Relaxed surfaces of CuNiAl3Ge (R3m)

Miller indices refer to the conventional cell with roughly a = 4.0 Å, c = 19.8 Å. A slab's termination, or an adsorbate's site, needn't be the most stable one. Unless it was free, the lattice is the bulk crystal's, which may come from another functional.

A (0001) slab (6 Al, 2 Cu, 2 Ge and 2 Ni atoms), relaxed in r2SCAN with the first 6 atoms held:
12
Lattice="4.0036 0 0 -2.0018 3.4672 0 0 0 25.6548" pbc="T T F"
Al 2.002 1.156 10.194
Cu 0 2.311 11.12
Ge 0 0 12.004
Al 0 2.311 13.651
Ni 0 0 14.379
Al 2.002 1.156 15.179
Al 0 0 7.274
Ni 2.002 1.156 7.871
Al 0 2.311 8.535
Al 0 0 16.797
Cu 2.002 1.156 17.715
Ge 0 2.311 18.341

A (01-12) slab (15 Al, 5 Cu, 5 Ge and 5 Ni atoms), relaxed in r2SCAN with the first 10 atoms held:
30
Lattice="4.0036 0 0 0 6.9751 0 0 0 28.8997" pbc="T T F"
Al 0 2.282 11.961
Al 2.002 5.926 12.016
Al 0 0.01 13.613
Ge 2.002 3.606 13.651
Cu 0 2.389 14.448
Ni 2.002 5.847 14.438
Al 2.002 1.133 15.232
Al 0 4.777 15.287
Ge 0 2.457 16.922
Al 2.002 5.836 16.884
Al 0 2.269 7.226
Ge 2.002 5.948 7.164
Cu 0 4.696 7.834
Ni 2.002 1.175 7.89
Al 2.002 3.494 8.628
Al 0 0.035 8.735
Al 2.002 1.162 10.289
Ge 0 4.752 10.357
Ni 0 0.02 11.182
Cu 2.002 3.538 11.175
Cu 2.002 1.242 17.698
Ni 0 4.699 17.707
Al 0 6.969 18.512
Al 2.002 3.622 18.567
Ge 2.002 1.274 20.215
Al 0 4.689 20.172
Cu 0 0.084 21.016
Ni 2.002 3.538 20.954
Al 0 2.467 21.709
Al 2.002 5.807 21.673

A (01-15) slab (15 Al, 5 Cu, 5 Ge and 5 Ni atoms), relaxed in r2SCAN with the first 12 atoms held:
30
Lattice="4.0036 0 0 2.0018 8.7579 0 0 0 26.4832" pbc="T T F"
Ge 2.002 5.224 11.054
Cu 4.004 3.797 11.339
Al 2.002 2.339 11.597
Al 4.004 8.373 12.281
Ni 2.002 7.009 12.621
Al 4.004 5.699 13.01
Ge 4.004 2.937 13.66
Cu 2.002 1.51 13.945
Al 4.004 0.052 14.203
Al 2.002 6.085 14.886
Ni 4.004 4.721 15.227
Al 2.002 3.412 15.615
Al 2.002 4.001 7.275
Ni 4.004 2.774 7.503
Al 2.002 1.363 7.791
Ge 4.004 7.527 8.45
Cu 2.002 6.106 8.676
Al 4.004 4.685 8.964
Al 4.004 1.891 9.678
Ni 2.002 0.529 10.069
Al 2.002 7.946 10.358
Ge 2.002 0.65 16.29
Cu 2.002 7.992 16.495
Al 4.004 6.571 16.777
Al 4.004 3.745 17.519
Ni 2.002 2.436 17.829
Al 4.004 1.078 18.259
Ge 2.002 7.221 18.873
Al 2.002 4.452 19.121
Cu 4.004 5.852 19.075

A (11-20) slab (18 Al, 6 Cu, 6 Ge and 6 Ni atoms), relaxed in r2SCAN:
36
Lattice="6.9344 0 0 2.3115 6.5809 0 0 0 24.149" pbc="T T F"
Ge 4.549 0.848 7.033
Cu 6.903 0.007 7.069
Ni 4.61 3.246 7.131
Al 4.698 5.709 7.073
Al 6.841 2.473 7.21
Al 2.415 4.137 7.185
Ge 1.192 0.88 9.032
Ni 1.173 3.294 9.014
Al 8.035 5.714 9.047
Al 3.498 2.485 9.087
Al 5.749 4.099 9.083
Cu 3.454 0.005 9.168
Cu 0.006 0.016 11.036
Al 6.937 2.558 11.043
Al 2.329 4.07 11.038
Ge 4.644 0.9 11.126
Ni 4.63 3.266 11.106
Al 4.615 5.65 11.137
Ge 1.177 0.9 13.023
Ni 1.163 3.266 13.043
Al 8.082 5.65 13.012
Cu 3.474 0.016 13.113
Al 3.47 2.558 13.106
Al 5.796 4.07 13.111
Cu 6.921 0.005 14.981
Ge 4.659 0.88 15.117
Al 6.966 2.485 15.062
Ni 4.64 3.294 15.135
Al 2.281 4.099 15.066
Al 4.568 5.714 15.102
Al 3.374 2.473 16.939
Ni 1.143 3.246 17.018
Al 5.882 4.137 16.964
Cu 3.436 0.007 17.08
Ge 1.082 0.848 17.116
Al 8.165 5.709 17.076
